Relaxed crystal structures

SmNiGa4 (Cmcm), relaxed in r2SCAN:
{"group": "Cmcm", "cell": {"a": 4.1, "b": 15.403, "c": 6.537}, "sites": [["Sm", "4c", 0, 0.3842, 0.25], ["Ni", "4c", 0, 0.724, 0.25], ["Ga", "4a", 0, 0, 0], ["Ga", "4c", 0, 0.5741, 0.25], ["Ga", "8f", 0, 0.1883, 0.0529]]}

YNiB4 (Pbam), relaxed in r2SCAN:
{"group": "Pbam", "cell": {"a": 5.903, "b": 11.449, "c": 3.413}, "sites": [["Y", "4g", 0.1269, 0.1503, 0], ["Ni", "4g", 0.133, 0.412, 0], ["B", "4h", 0.2833, 0.3156, 0.5], ["B", "4h", 0.3612, 0.4667, 0.5], ["B", "4h", 0.3873, 0.0467, 0.5], ["B", "4h", 0.4785, 0.1903, 0.5]]}

LuNiB4 (I4/mmm), relaxed in r2SCAN:
{"group": "I4/mmm", "cell": {"a": 7.426, "c": 8.428}, "sites": [["Lu", "4d", 0, 0.5, 0.25], ["Lu", "4e", 0, 0, 0.2966], ["Ni", "8i", 0.228, 0, 0], ["B", "16l", 0.224, 0.3885, 0], ["B", "16m", 0.232, 0.232, 0.1531]]}

ScNiB4 (Pbam), relaxed in r2SCAN:
{"group": "Pbam", "cell": {"a": 5.776, "b": 22.411, "c": 3.234}, "sites": [["Sc", "4g", 0.7463, 0.0497, 0], ["Sc", "4g", 0.4927, 0.2002, 0], ["Ni", "4g", 0.2547, 0.0808, 0], ["Ni", "4g", 0.9851, 0.1693, 0], ["B", "4h", 0.406, 0.0306, 0.5], ["B", "4h", 0.8302, 0.2182, 0.5], ["B", "4h", 0.485, 0.1082, 0.5], ["B", "4h", 0.753, 0.1413, 0.5], ["B", "4h", 0.0032, 0.1013, 0.5], ["B", "4h", 0.2362, 0.1494, 0.5], ["B", "4h", 0.0963, 0.0293, 0.5], ["B", "4h", 0.141, 0.2218, 0.5]]}

ScNiB4 (I4/mmm), relaxed in r2SCAN:
{"group": "I4/mmm", "cell": {"a": 7.33, "c": 8.355}, "sites": [["Sc", "4d", 0, 0.5, 0.25], ["Sc", "4e", 0, 0, 0.3012], ["Ni", "8i", 0.2286, 0, 0], ["B", "16l", 0.2244, 0.3888, 0], ["B", "16m", 0.231, 0.231, 0.154]]}
